Relaxed point defects in Lu2TiO5 (Cmcm)

Each is one defect in a periodic cell, named by the atoms that it adds and removes. Nearby atoms may have rearranged, and its site needn't be the most stable one. Unless it was free, the lattice is the bulk crystal's, which may come from another functional.

One Lu vacancy (Lu19O50Ti10, charge +2, atomic moments summing to 0.9 μB), loosely relaxed in r2SCAN:
79
Lattice="0 0 -10.3109 0 10.754 0 10.0013 5.377 0" pbc="T T T"
Lu 1.941 7.033 -9.663
Lu 5.924 6.846 -9.621
Lu 4.001 12.33 -9.594
Lu 8.076 12.316 -9.629
O 9.281 5.261 -9.369
O 3.966 7.593 -9.398
O 0.01 8.019 -9.408
O 6.082 12.948 -9.434
O 2.061 2.421 -9.262
O 8.207 7.28 -9.338
O 5.993 4.8 -9.077
O 1.618 4.998 -9.117
O 3.926 10.216 -9.078
O 7.992 10.161 -9.117
O 9.279 6.505 -8.924
Ti 1.717 3.651 -7.855
O 6.067 8.282 -7.85
Ti 3.931 8.914 -7.762
O 4.192 2.915 -7.748
Ti 5.955 3.485 -7.738
O 1.979 8.338 -7.709
Ti 7.883 9.037 -7.663
O 8.103 13.595 -7.682
O 9.879 8.708 -7.595
Ti 9.96 14.109 -7.541
O 4.014 10.225 -6.461
O 6.066 4.822 -6.429
O 2.136 4.871 -6.448
O 7.721 10.258 -6.372
O 9.988 15.593 -6.401
Lu 9.999 6.985 -6.291
O 1.991 2.259 -6.223
O 0.038 7.585 -6.066
O 4.044 7.64 -6.138
O 7.99 7.636 -6.131
O 6.031 12.986 -6.04
Lu 2.086 6.891 -5.862
Lu 6.01 6.881 -5.909
Lu 4.005 12.312 -5.922
Lu 7.985 12.288 -5.799
Lu 2.024 3.806 -4.544
Lu 6.019 3.838 -4.453
Lu 4.036 9.245 -4.476
Lu 8.012 9.151 -4.438
O 0.014 2.781 -4.349
Lu 0.058 9.276 -4.325
O 4.002 3.156 -4.25
O 2.031 8.519 -4.241
O 6.022 8.519 -4.241
O 8.061 13.887 -4.207
O 2.009 5.882 -3.901
O 6.075 5.923 -3.919
O 8.177 11.229 -3.88
O 4.001 11.309 -3.927
O 0.055 0.097 -2.676
Ti 0.14 1.961 -2.629
O 1.984 2.429 -2.634
Ti 2.144 7.201 -2.592
Ti 6.083 7.216 -2.598
O 0.03 7.81 -2.588
O 4.047 7.806 -2.586
O 7.996 7.823 -2.622
Ti 4.119 12.603 -2.598
Ti 8.116 12.578 -2.591
O 6.021 13.136 -2.607
O 2.09 5.933 -1.268
O 6.042 5.891 -1.295
O 4.063 11.3 -1.282
O 8.168 11.265 -1.265
O 0.016 2.978 -1.093
O 3.986 3.144 -0.964
O 2.004 8.602 -1.003
Lu 0.005 9.346 -0.971
O 8.045 13.879 -1.004
O 6.088 8.486 -0.857
Lu 8.09 9.208 -0.772
Lu 1.967 3.807 -0.666
Lu 6.009 3.811 -0.735
Lu 4.056 9.233 -0.741

One Lu vacancy (Lu19O50Ti10, charge +3), loosely relaxed in HSE06:
79
Lattice="0 0 -10.3109 0 10.754 0 10.0013 5.377 0" pbc="T T T"
Lu 5.785 6.86 -9.689
Lu 1.887 6.954 -9.67
Lu 4.016 12.294 -9.624
Lu 7.997 12.308 -9.646
O 5.996 12.973 -9.379
O 9.937 13.205 -9.381
O 3.886 7.652 -9.306
O 1.836 2.127 -9.222
O 8.145 10.148 -9.184
O 1.987 4.829 -9.124
O 5.9 4.814 -9.11
O 3.939 10.233 -9.085
O 9.671 15.682 -9.148
O 9.842 6.268 -8.866
O 1.292 1.009 -8.576
O 6.722 7.937 -8.144
O 3.96 3.016 -7.797
Ti 5.824 3.566 -7.763
Ti 3.551 9.033 -7.75
Ti 1.952 3.725 -7.675
O 1.823 8.426 -7.735
Ti 8.137 9.076 -7.689
O 7.979 13.689 -7.704
O 0.019 3.346 -7.645
Ti 9.764 14.195 -7.599
O 5.926 4.877 -6.489
Lu 0.029 1.594 -6.357
O 2.056 4.965 -6.403
O 3.675 10.307 -6.445
O 7.738 10.286 -6.433
O 4.046 7.754 -6.318
O 9.867 15.594 -6.348
O 1.988 2.371 -6.126
O 8.087 7.687 -6.058
O 9.956 13.009 -6.1
O 5.942 13.059 -6.109
Lu 6.072 6.97 -6.04
Lu 3.951 12.352 -5.877
Lu 2.011 7.011 -5.838
Lu 7.915 12.326 -5.822
Lu 5.947 3.907 -4.479
Lu 7.991 9.175 -4.463
Lu 3.995 9.287 -4.489
Lu 1.957 3.84 -4.438
O 9.994 8.173 -4.279
O 5.974 8.554 -4.306
Lu 9.963 14.691 -4.313
O 3.944 3.187 -4.207
O 1.972 8.562 -4.231
O 7.962 13.922 -4.202
O 6.035 5.996 -4.022
O 2.002 5.951 -3.913
O 4.032 11.34 -3.92
O 8.126 11.285 -3.898
Ti 6.036 7.213 -2.669
Ti 0.048 1.964 -2.602
O 1.917 2.445 -2.592
O 9.987 5.497 -2.614
Ti 2.077 7.234 -2.603
O 3.973 7.819 -2.606
O 7.918 7.827 -2.641
Ti 4.088 12.619 -2.593
Ti 8.089 12.621 -2.62
O 5.916 13.198 -2.601
O 9.965 13.18 -2.6
O 6.002 5.89 -1.374
O 1.935 5.912 -1.3
O 4.018 11.308 -1.286
O 7.958 11.32 -1.303
O 9.906 8.383 -1.084
O 1.953 8.547 -0.973
O 7.989 13.909 -0.991
O 3.896 3.129 -0.9
O 6.002 8.478 -0.895
Lu 7.97 9.282 -0.852
Lu 9.958 14.72 -0.902
Lu 1.875 3.831 -0.758
Lu 5.957 3.821 -0.758
Lu 3.985 9.244 -0.745

One Lu vacancy (Lu19O50Ti10, charge +2, atomic moments summing to 0.9 μB), loosely relaxed in HSE06:
79
Lattice="0 0 -10.3109 0 10.754 0 10.0013 5.377 0" pbc="T T T"
O 9.173 5.51 -9.762
Lu 1.935 7.035 -9.657
Lu 5.906 6.848 -9.622
Lu 4.006 12.332 -9.58
Lu 8.089 12.333 -9.616
O 8.141 7.431 -9.361
O 3.955 7.608 -9.387
O 0.023 8.078 -9.397
O 6.092 12.962 -9.418
O 2.066 2.449 -9.242
O 9.25 6.639 -9.151
O 6.002 4.804 -9.064
O 1.565 5.001 -9.111
O 3.91 10.213 -9.06
O 7.97 10.181 -9.087
Ti 1.663 3.665 -7.859
O 6.049 8.305 -7.837
O 4.224 2.909 -7.734
Ti 5.944 3.489 -7.726
O 1.991 8.313 -7.685
Ti 3.928 8.925 -7.748
Ti 7.854 9.048 -7.659
O 8.142 13.575 -7.659
O 9.862 8.677 -7.594
Ti 9.982 14.055 -7.502
O 3.98 10.216 -6.452
O 9.989 15.566 -6.452
O 2.098 4.848 -6.447
O 6.055 4.814 -6.42
O 7.733 10.241 -6.357
Lu 9.997 6.968 -6.276
O 1.987 2.247 -6.224
O 4.051 7.64 -6.132
O 7.991 7.622 -6.139
O 0.056 7.565 -6.034
O 6.041 12.987 -6.036
Lu 6.013 6.876 -5.897
Lu 4.011 12.311 -5.911
Lu 2.111 6.866 -5.843
Lu 7.983 12.276 -5.78
Lu 2.036 3.784 -4.535
Lu 4.042 9.237 -4.465
Lu 6.027 3.836 -4.442
Lu 8.011 9.126 -4.43
O 0.019 2.755 -4.327
Lu 0.056 9.246 -4.315
O 4.009 3.137 -4.234
O 2.037 8.5 -4.219
O 6.02 8.503 -4.232
O 8.059 13.873 -4.195
O 2.06 5.862 -3.885
O 6.093 5.919 -3.907
O 8.157 11.213 -3.853
O 4.035 11.303 -3.914
O 0.07 0.096 -2.698
Ti 0.172 1.948 -2.622
O 1.983 2.394 -2.621
Ti 2.196 7.173 -2.586
Ti 6.102 7.198 -2.592
O 0.018 7.783 -2.596
O 4.046 7.782 -2.58
O 7.972 7.807 -2.605
Ti 4.161 12.581 -2.587
Ti 8.138 12.556 -2.577
O 6.018 13.115 -2.593
O 2.111 5.932 -1.256
O 6.031 5.898 -1.287
O 4.074 11.304 -1.268
O 8.193 11.278 -1.245
O 0.011 2.996 -1.126
O 3.991 3.136 -0.963
O 2.012 8.58 -1.021
Lu 0.017 9.331 -1.006
O 8.05 13.877 -1.008
O 6.072 8.488 -0.868
Lu 8.075 9.21 -0.76
Lu 1.966 3.811 -0.665
Lu 6.021 3.814 -0.728
Lu 4.057 9.24 -0.731

One Lu vacancy (Lu19O50Ti10, charge +1), relaxed in HSE06:
79
Lattice="0 0 -10.3109 0 10.754 0 10.0013 5.377 0" pbc="T T T"
Lu 1.948 7.07 -9.66
Lu 5.985 6.833 -9.599
Lu 4.002 12.34 -9.591
Lu 8.072 12.288 -9.643
O 6.087 12.945 -9.462
O 3.991 7.604 -9.395
O 9.99 13.355 -9.401
O 2.089 2.503 -9.247
O 9.382 5.113 -9.178
O 8.189 7.213 -9.192
O 5.926 4.78 -9.088
O 1.583 5.036 -9.142
O 7.931 10.141 -9.112
O 3.936 10.224 -9.076
O 9.413 6.495 -8.863
Ti 1.657 3.716 -7.873
O 6.018 8.311 -7.82
Ti 3.94 8.933 -7.769
O 4.259 2.876 -7.741
Ti 5.974 3.49 -7.744
O 1.979 8.379 -7.73
Ti 7.847 9.018 -7.673
O 8.072 13.598 -7.692
O 9.858 8.797 -7.609
Ti 9.895 14.199 -7.598
O 2.111 4.901 -6.469
Lu 9.977 6.962 -6.451
O 4.002 10.224 -6.464
O 6.071 4.814 -6.434
O 7.733 10.242 -6.382
O 1.97 2.277 -6.273
O 9.972 15.589 -6.347
O 0.016 7.646 -6.116
O 4.025 7.642 -6.135
O 7.987 7.625 -6.144
O 6.044 12.977 -6.016
Lu 2.049 6.933 -5.882
Lu 5.996 6.88 -5.903
Lu 4.001 12.319 -5.933
Lu 8.001 12.282 -5.799
Lu 2.008 3.803 -4.576
Lu 4.034 9.241 -4.478
O 0.017 2.744 -4.362
Lu 6.021 3.821 -4.448
Lu 8.025 9.121 -4.45
O 3.988 3.157 -4.273
Lu 0.043 9.288 -4.301
O 2.019 8.534 -4.237
O 6.021 8.509 -4.241
O 8.063 13.864 -4.171
O 1.999 5.898 -3.91
O 6.053 5.918 -3.912
O 8.227 11.213 -3.882
O 4.01 11.31 -3.933
Ti 0.168 1.957 -2.653
O 1.992 2.416 -2.652
O 0.052 0.11 -2.638
Ti 2.136 7.195 -2.599
Ti 6.089 7.2 -2.594
O 0.049 7.774 -2.577
O 4.031 7.804 -2.586
O 7.98 7.801 -2.62
Ti 8.226 12.541 -2.583
Ti 4.13 12.588 -2.604
O 5.973 13.135 -2.611
O 6.073 5.891 -1.294
O 2.112 5.957 -1.279
O 8.203 11.226 -1.269
O 4.056 11.304 -1.286
O 0.033 3.009 -1.157
O 3.98 3.144 -0.975
O 1.984 8.629 -0.992
O 8.056 13.861 -1.027
O 6.083 8.466 -0.873
Lu 9.98 14.798 -0.862
Lu 6.019 3.796 -0.753
Lu 1.967 3.834 -0.681
Lu 8.099 9.147 -0.737
Lu 4.057 9.229 -0.738

One Lu vacancy (Lu19O50Ti10, atomic moments summing to 0.8 μB), relaxed in HSE06:
79
Lattice="0 0 -10.3109 0 10.754 0 10.0013 5.377 0" pbc="T T T"
Lu 1.954 7.03 -9.651
Lu 5.994 6.932 -9.611
Lu 3.995 12.342 -9.598
Lu 8.042 12.378 -9.643
O 3.973 7.651 -9.412
O 6.039 13.019 -9.444
O 9.998 13.257 -9.428
O 2.081 2.451 -9.282
O 7.912 7.758 -9.292
O 6.003 4.849 -9.069
O 1.724 4.995 -9.109
O 3.968 10.241 -9.065
O 0.002 10.293 -9.055
O 8.002 10.329 -9.062
O 0.008 0.825 -8.782
Ti 1.748 3.656 -7.86
Ti 4.046 8.928 -7.752
Ti 7.945 8.983 -7.833
O 4.187 2.944 -7.741
Ti 5.94 3.522 -7.748
O 1.923 8.273 -7.704
O 5.889 8.378 -7.741
O 8.091 13.618 -7.696
O 9.924 8.762 -7.65
Ti 9.992 14.098 -7.561
Lu 9.974 6.902 -6.5
O 6.025 4.831 -6.43
O 2.134 4.854 -6.436
O 3.956 10.223 -6.442
O 7.775 10.21 -6.391
O 1.962 2.231 -6.253
O 9.986 15.524 -6.321
O 7.99 7.581 -6.211
O 3.998 7.633 -6.093
O 6.014 12.991 -6.057
O 0.003 7.567 -6.04
Lu 2.04 6.884 -5.858
Lu 5.991 6.901 -5.901
Lu 3.987 12.309 -5.932
Lu 7.966 12.24 -5.844
Lu 1.984 3.768 -4.556
Lu 6.008 3.831 -4.461
Lu 8.014 9.127 -4.523
Lu 4.005 9.226 -4.467
O 9.997 8.11 -4.365
O 3.977 3.145 -4.265
O 6.01 8.515 -4.25
Lu 0.005 9.252 -4.299
O 1.991 8.51 -4.218
O 8.021 13.866 -4.198
O 1.975 5.858 -3.89
O 6.04 5.918 -3.912
O 8.153 11.216 -3.876
O 4.014 11.307 -3.925
O 0.026 0.106 -2.623
Ti 0.102 1.969 -2.649
O 1.97 2.398 -2.643
Ti 2.12 7.18 -2.598
Ti 6.1 7.229 -2.601
O 3.989 7.787 -2.604
O 7.974 7.775 -2.628
Ti 8.119 12.539 -2.588
Ti 4.099 12.603 -2.607
O 5.967 13.147 -2.603
O 9.996 13.14 -2.565
O 2.076 5.935 -1.272
O 6.055 5.939 -1.282
O 4.007 11.325 -1.283
O 8.072 11.287 -1.261
O 9.996 8.468 -1.199
O 3.972 3.167 -0.991
O 6.016 8.539 -0.984
O 1.981 8.593 -1.015
O 8.023 13.951 -1.018
Lu 10 14.732 -0.914
Lu 1.948 3.818 -0.683
Lu 5.992 3.858 -0.745
Lu 4.016 9.248 -0.741
Lu 8.044 9.16 -0.662

One Lu vacancy (Lu19O50Ti10, charge -1), loosely relaxed in HSE06:
79
Lattice="0 0 -10.3109 0 10.754 0 10.0013 5.377 0" pbc="T T T"
Lu 6.062 6.908 -9.576
Lu 1.997 7.034 -9.636
Lu 3.921 12.351 -9.551
Lu 8.016 12.354 -9.641
O 6.006 12.99 -9.466
O 4.033 7.637 -9.412
O 0.001 7.815 -9.404
O 1.903 2.365 -9.189
O 8.085 7.646 -9.176
O 6.018 4.828 -9.05
O 1.941 4.999 -9.09
O 7.779 10.301 -9.087
O 9.195 4.955 -9.002
O 3.95 10.235 -9.043
O 0.659 10.378 -9.005
Ti 1.691 3.699 -7.769
Ti 7.812 9.032 -7.76
O 4.192 2.91 -7.735
Ti 5.973 3.499 -7.735
O 2.038 8.304 -7.714
O 5.933 8.361 -7.733
Ti 3.962 8.924 -7.738
O 9.887 8.974 -7.73
O 7.998 13.596 -7.706
Ti 9.947 14.269 -7.684
Lu 9.846 6.76 -7.618
O 1.813 2.245 -6.361
O 6.041 4.816 -6.417
O 2.064 4.929 -6.395
O 3.947 10.227 -6.432
O 7.777 10.255 -6.367
O 9.939 15.67 -6.404
O 8.112 7.559 -6.317
O 4.043 7.621 -6.062
O 0.003 7.718 -6.117
O 5.986 12.964 -6.004
Lu 6.067 6.893 -5.897
Lu 2.023 6.977 -5.851
Lu 3.894 12.337 -5.942
Lu 7.99 12.31 -5.827
Lu 1.932 3.819 -4.562
Lu 8.079 9.13 -4.532
Lu 4.046 9.234 -4.455
Lu 5.977 3.803 -4.432
Lu 0.011 9.403 -4.372
O 3.916 3.155 -4.308
O 6.063 8.504 -4.257
O 1.991 8.594 -4.231
O 8.047 13.897 -4.16
O 0.013 2.98 -4.114
O 1.996 5.924 -3.886
O 6.075 5.912 -3.897
O 8.228 11.234 -3.883
O 3.983 11.318 -3.915
O 0.035 0.123 -2.579
Ti 0.142 1.996 -2.582
O 2.014 2.402 -2.584
Ti 2.12 7.224 -2.584
Ti 6.139 7.217 -2.583
O 0.068 7.801 -2.572
O 4.008 7.827 -2.59
O 7.97 7.77 -2.578
Ti 8.307 12.547 -2.576
Ti 4.034 12.604 -2.588
O 5.847 13.218 -2.588
O 6.074 5.926 -1.259
O 2.041 5.952 -1.279
O 4 11.326 -1.254
O 8.241 11.255 -1.257
O 0.016 3.015 -1.072
O 1.996 8.612 -0.978
O 8.037 13.906 -1.035
O 3.932 3.171 -0.88
O 6.059 8.519 -0.916
Lu 0.006 9.415 -0.779
Lu 5.981 3.823 -0.739
Lu 4.046 9.245 -0.717
Lu 1.943 3.84 -0.614
Lu 8.078 9.144 -0.624

One Lu vacancy (Lu19O50Ti10, charge -2, atomic moments summing to 0.9 μB), loosely relaxed in HSE06:
79
Lattice="0 0 -10.3109 0 10.754 0 10.0013 5.377 0" pbc="T T T"
Lu 1.986 6.933 -9.6
Lu 6.025 6.903 -9.567
Lu 3.962 12.309 -9.563
Lu 8.002 12.29 -9.604
O 4.005 7.609 -9.4
O 6 12.975 -9.435
O 9.994 12.974 -9.406
O 7.961 7.707 -9.262
O 2.021 2.364 -9.245
O 5.973 4.819 -9.042
O 1.757 4.897 -9.048
O 4.006 10.21 -9.038
O 8.041 10.246 -9.017
O 9.977 15.539 -9.028
Ti 1.736 3.523 -7.79
Ti 8.02 8.873 -7.772
Ti 9.973 14.312 -7.795
O 4.18 2.88 -7.714
Ti 5.977 3.495 -7.726
O 2.006 8.297 -7.74
O 5.891 8.294 -7.707
Ti 4.003 8.889 -7.727
O 7.997 13.65 -7.737
O 9.933 8.585 -7.524
O 6.013 4.824 -6.41
O 2.103 4.856 -6.436
O 3.97 10.213 -6.418
O 7.808 10.211 -6.397
O 9.981 15.55 -6.381
O 1.987 2.232 -6.155
O 3.977 7.629 -6.053
O 7.972 7.586 -6.103
Lu 9.98 6.878 -5.981
O 6.028 12.989 -6.024
O 9.995 12.955 -6.029
Lu 1.984 6.906 -5.88
Lu 5.97 6.896 -5.867
Lu 4.009 12.301 -5.891
Lu 8.008 12.26 -5.863
Lu 2.036 3.863 -4.52
Lu 7.962 9.213 -4.477
Lu 6.018 3.828 -4.433
Lu 3.978 9.225 -4.439
Lu 9.999 14.568 -4.43
O 0.004 3.128 -4.291
O 4.003 3.143 -4.239
O 1.993 8.513 -4.172
O 5.97 8.509 -4.214
O 8.004 13.869 -4.136
O 0.015 0.543 -3.914
O 2.032 5.911 -3.88
O 6.011 5.913 -3.875
O 4.032 11.303 -3.887
O 8.082 11.268 -3.87
Ti 0.138 2.049 -2.67
O 2.007 2.448 -2.633
Ti 2.109 7.198 -2.554
Ti 6.114 7.23 -2.568
O 3.978 7.808 -2.56
O 7.936 7.814 -2.615
Ti 4.084 12.609 -2.572
O 5.924 13.18 -2.561
O 0.002 7.73 -2.539
Ti 8.17 12.557 -2.548
O 0.024 0.407 -1.746
O 2.107 5.895 -1.256
O 6.063 5.918 -1.256
O 3.991 11.302 -1.261
O 8.022 11.253 -1.25
O 9.996 8.626 -1.246
O 8.007 13.896 -0.967
O 3.961 3.144 -0.928
O 1.986 8.533 -0.942
O 6.012 8.513 -0.931
Lu 5.99 3.828 -0.709
Lu 4.004 9.22 -0.703
Lu 9.995 14.648 -0.65
Lu 1.942 3.795 -0.625
Lu 8.047 9.142 -0.626

One Lu vacancy (Lu19O50Ti10, charge -3), relaxed in HSE06:
79
Lattice="0 0 -10.3109 0 10.754 0 10.0013 5.377 0" pbc="T T T"
Lu 1.995 6.928 -9.606
Lu 6.041 6.923 -9.572
Lu 3.956 12.3 -9.571
Lu 8.004 12.304 -9.606
O -0.001 7.584 -9.389
O 4.008 7.606 -9.42
O 5.99 12.981 -9.421
O 2.022 2.358 -9.262
O 7.976 7.733 -9.263
O 5.992 4.827 -9.036
O 1.858 4.89 -9.037
O 4.006 10.205 -9.035
O 8.13 10.265 -9.036
O 10 15.517 -8.984
Ti 1.843 3.521 -7.778
Ti 8.142 8.896 -7.777
Ti 9.997 14.28 -7.775
O 4.141 2.9 -7.716
Ti 5.979 3.501 -7.727
O 2.023 8.27 -7.732
O 5.861 8.276 -7.716
Ti 4.017 8.878 -7.728
O 7.978 13.646 -7.731
O 9.996 8.632 -7.538
O 2.148 4.837 -6.401
O 6.018 4.825 -6.415
O 3.981 10.202 -6.416
O 7.848 10.214 -6.4
O 9.998 15.52 -6.393
O 2.01 2.217 -6.159
O 7.988 7.593 -6.156
Lu 10 6.87 -5.973
O 3.983 7.614 -6.037
O 10 12.928 -6.029
O 6.016 12.99 -6.036
Lu 1.994 6.884 -5.861
Lu 5.988 6.907 -5.875
Lu 4.01 12.285 -5.876
Lu 8.005 12.261 -5.86
Lu 1.988 3.833 -4.471
Lu 8.01 9.21 -4.47
Lu 6.004 3.825 -4.426
Lu -0.001 9.221 -4.425
Lu 3.995 9.203 -4.428
O 10 8.508 -4.343
O 3.998 3.124 -4.225
O 1.996 8.512 -4.181
O 6 8.501 -4.222
O 8.004 13.888 -4.18
O 0.002 0.567 -4.016
O 1.966 5.908 -3.861
O 5.978 5.907 -3.881
O 4.02 11.286 -3.882
O 8.035 11.285 -3.861
Ti 0.002 1.838 -2.591
O 2.059 2.36 -2.611
Ti 1.985 7.216 -2.55
Ti 6.058 7.224 -2.57
O 7.942 7.734 -2.612
O 3.992 7.824 -2.562
Ti 3.946 12.602 -2.57
O 6.003 13.201 -2.561
Ti 8.025 12.593 -2.55
O 10 13.144 -2.541
O -0.001 3.414 -1.412
O 9.999 5.929 -1.428
O 2.068 5.909 -1.258
O 6.02 5.916 -1.256
O 3.979 11.294 -1.256
O 7.936 11.285 -1.258
O 3.965 3.14 -0.937
O 1.981 8.549 -0.935
O 6.034 8.518 -0.939
O 8.017 13.924 -0.935
Lu 5.984 3.828 -0.716
Lu 4.014 9.206 -0.715
Lu 1.916 3.78 -0.648
Lu 8.084 9.155 -0.648
Lu 9.999 14.719 -0.643
